Relaxed crystal structures

Y4GeN3 (P63/mmc), relaxed in r2SCAN:
{"group": "P6_3/mmc", "cell": {"a": 3.49, "c": 25.625}, "sites": [["Y", "4e", 0, 0, 0.1611], ["Y", "4f", "1/3", "2/3", 0.0535], ["Ge", "2c", "1/3", "2/3", 0.25], ["N", "2a", 0, 0, 0], ["N", "4f", "1/3", "2/3", 0.6123]]}

YNi2Ge2 (I4/mmm), relaxed in r2SCAN:
{"group": "I4/mmm", "cell": {"a": 4.042, "c": 9.736}, "sites": [["Y", "2a", 0, 0, 0], ["Ni", "4d", 0, 0.5, 0.25], ["Ge", "4e", 0, 0, 0.3703]]}

Pr2Zn3Ge6 (Cmcm), relaxed in r2SCAN:
{"group": "Cmcm", "cell": {"a": 5.947, "b": 24.831, "c": 5.941}, "sites": [["Pr", "4c", 0, 0.1065, 0.25], ["Pr", "4c", 0, 0.3937, 0.25], ["Zn", "4c", 0, 0.6605, 0.25], ["Zn", "8e", 0.2383, 0, 0], ["Ge", "4c", 0, 0.5584, 0.25], ["Ge", "4c", 0, 0.9339, 0.25], ["Ge", "16h", 0.2143, 0.2017, 0.5355]]}

UFe2Ge2 (I4/mmm), relaxed in r2SCAN:
{"group": "I4/mmm", "cell": {"a": 4.041, "c": 10.395}, "sites": [["U", "2a", 0, 0, 0], ["Fe", "4d", 0, 0.5, 0.25], ["Ge", "4e", 0, 0, 0.3816]]}

HoNiGe2 (Cmcm), relaxed in r2SCAN:
{"group": "Cmcm", "cell": {"a": 4.05, "b": 16.658, "c": 4.107}, "sites": [["Ho", "4c", 0, 0.1082, 0.25], ["Ni", "4c", 0, 0.322, 0.25], ["Ge", "4c", 0, 0.4585, 0.25], ["Ge", "4c", 0, 0.7489, 0.25]]}

PrGeSi (Imma), relaxed in r2SCAN:
{"group": "Imma", "cell": {"a": 4.188, "b": 4.195, "c": 15.227}, "sites": [["Pr", "4e", 0, 0.25, 0.1281], ["Ge", "4e", 0, 0.25, 0.5488], ["Si", "4e", 0, 0.25, 0.7127]]}

Ho3Co2Ge4 (C2/m), relaxed in r2SCAN:
{"group": "C2/m", "cell": {"a": 10.53, "b": 4.14, "c": 7.989, "beta": 107.95}, "sites": [["Ho", "2a", 0, 0, 0], ["Ho", "4i", 0.3742, 0, 0.3088], ["Co", "4i", 0.3113, 0, 0.6332], ["Ge", "4i", 0.0957, 0, 0.4], ["Ge", "4i", 0.2906, 0, 0.9213]]}

Ho3Cu4Ge4 (Immm), relaxed in r2SCAN:
{"group": "Immm", "cell": {"a": 4.155, "b": 6.595, "c": 13.791}, "sites": [["Ho", "2a", 0, 0, 0], ["Ho", "4j", 0.5, 0, 0.3696], ["Cu", "8l", 0, 0.3107, 0.331], ["Ge", "4h", 0, 0.1914, 0.5], ["Ge", "4i", 0, 0, 0.2168]]}

Sm2AlGe3 (Pnma), relaxed in r2SCAN:
{"group": "Pnma", "cell": {"a": 6.85, "b": 4.29, "c": 17.998}, "sites": [["Sm", "4c", 0.1687, 0.25, 0.0855], ["Sm", "4c", 0.1799, 0.25, 0.2972], ["Al", "4c", 0.4509, 0.25, 0.9379], ["Ge", "4c", 0.0163, 0.25, 0.8201], ["Ge", "4c", 0.1358, 0.25, 0.6865], ["Ge", "4c", 0.2405, 0.25, 0.4658]]}

ErCoGe (Pnma), relaxed in r2SCAN:
{"group": "Pnma", "cell": {"a": 6.873, "b": 4.207, "c": 7.137}, "sites": [["Er", "4c", 0.0137, 0.25, 0.2021], ["Co", "4c", 0.345, 0.25, 0.9372], ["Ge", "4c", 0.2055, 0.25, 0.6025]]}

Ce5Ga2Ge (I4/mcm), relaxed in r2SCAN:
{"group": "I4/mcm", "cell": {"a": 8.107, "c": 13.087}, "sites": [["Ce", "4c", 0, 0, 0], ["Ce", "16l", 0.176, 0.676, 0.1568], ["Ga", "8h", 0.3839, 0.8839, 0], ["Ge", "4a", 0, 0, 0.25]]}

NdVGe3 (P63/mmc), relaxed in r2SCAN:
{"group": "P6_3/mmc", "cell": {"a": 6.215, "c": 5.746}, "sites": [["Nd", "2c", "1/3", "2/3", 0.25], ["V", "2a", 0, 0, 0], ["Ge", "6h", 0.8029, 0.6058, 0.25]]}

DyCuGe (P63mc), relaxed in r2SCAN:
{"group": "P6_3mc", "cell": {"a": 4.212, "c": 7.305}, "sites": [["Dy", "2a", 0, 0, 0], ["Cu", "2b", "1/3", "2/3", 0.2231], ["Ge", "2b", "1/3", "2/3", 0.7708]]}
